Relaxed surfaces of AgPd5Te2 (I4/mmm)

Miller indices refer to the conventional cell with roughly a = 4.0 Å, c = 19.6 Å. A slab's termination, or an adsorbate's site, needn't be the most stable one. Unless it was free, the lattice is the bulk crystal's, which may come from another functional.

A (001) slab (AgPd5Te2), relaxed in r2SCAN:
8
Lattice="3.9898 0 0 0 3.9898 0 0 0 21.7325" pbc="T T F"
Te 0 0 7.188
Pd 1.995 0 8.86
Pd 0 1.995 8.86
Pd 0 0 10.866
Ag 1.995 1.995 10.866
Pd 1.995 0 12.873
Pd 0 1.995 12.873
Te 0 0 14.545

A (001) slab with O added as an adsorbate (Ag2OPd10Te4), relaxed in r2SCAN with the first 10 atoms held:
17
Lattice="3.9898 3.9898 0 -3.9898 3.9898 0 0 0 21.7325" pbc="T T F"
Te 0 0 5.938
Te 0 3.99 5.938
Pd 0 1.995 7.61
Pd -1.995 3.99 7.61
Pd 1.995 3.99 7.61
Pd 0 5.985 7.61
Pd 0 0 9.616
Ag -1.995 1.995 9.616
Ag 1.995 1.995 9.616
Pd 0 3.99 9.616
Pd 0 1.995 11.465
Pd 0 5.985 11.631
Pd -1.995 3.99 11.717
Pd 1.995 3.99 11.717
Te 0 0.164 13.388
Te 0 3.826 13.388
O 0 1.995 14.325

A (001) slab with O added as an adsorbate (Ag2OPd10Te4), relaxed in r2SCAN with the first 10 atoms held:
17
Lattice="3.9898 3.9898 0 -3.9898 3.9898 0 0 0 21.7325" pbc="T T F"
Te 0 0 5.938
Te 0 3.99 5.938
Pd 0 1.995 7.61
Pd -1.995 3.99 7.61
Pd 1.995 3.99 7.61
Pd 0 5.985 7.61
Pd 0 0 9.616
Ag -1.995 1.995 9.616
Ag 1.995 1.995 9.616
Pd 0 3.99 9.616
Pd 0 1.977 11.633
Pd -2.013 3.99 11.633
Pd 2.012 3.99 11.633
Pd 0 6.002 11.633
Te 0 3.99 13.209
Te 0 0 13.356
O 0.001 3.991 15.017

A (001) slab with O2H added as an adsorbate (Ag2HO2Pd10Te4), relaxed in r2SCAN with the first 10 atoms held:
19
Lattice="3.9898 3.9898 0 -3.9898 3.9898 0 0 0 21.7325" pbc="T T F"
Te 0 0 5.938
Te 0 3.99 5.938
Pd 0 1.995 7.61
Pd -1.995 3.99 7.61
Pd 1.995 3.99 7.61
Pd 0 5.985 7.61
Pd 0 0 9.616
Ag -1.995 1.995 9.616
Ag 1.995 1.995 9.616
Pd 0 3.99 9.616
Pd 0.007 2.015 11.621
Pd -1.971 3.994 11.632
Pd 1.97 3.985 11.64
Pd -0.009 5.97 11.613
Te -0.005 7.972 13.259
Te -0.042 3.961 13.389
O -1.16 2.424 14.529
O -1.083 2.705 15.93
H -1.972 3.045 16.107

A (001) slab with O2H added as an adsorbate (Ag2HO2Pd10Te4), relaxed in r2SCAN with the first 10 atoms held:
19
Lattice="3.9898 3.9898 0 -3.9898 3.9898 0 0 0 21.7325" pbc="T T F"
Te 0 0 5.938
Te 0 3.99 5.938
Pd 0 1.995 7.61
Pd -1.995 3.99 7.61
Pd 1.995 3.99 7.61
Pd 0 5.985 7.61
Pd 0 0 9.616
Ag -1.995 1.995 9.616
Ag 1.995 1.995 9.616
Pd 0 3.99 9.616
Pd 0.007 2.02 11.648
Pd -1.968 3.994 11.644
Pd 1.99 3.987 11.604
Pd -0.004 5.977 11.614
Te 3.983 3.988 13.259
Te -0.011 3.968 13.363
O -1.967 2.155 14.962
O -1.003 3.206 15.104
H 2.438 5.441 15.485
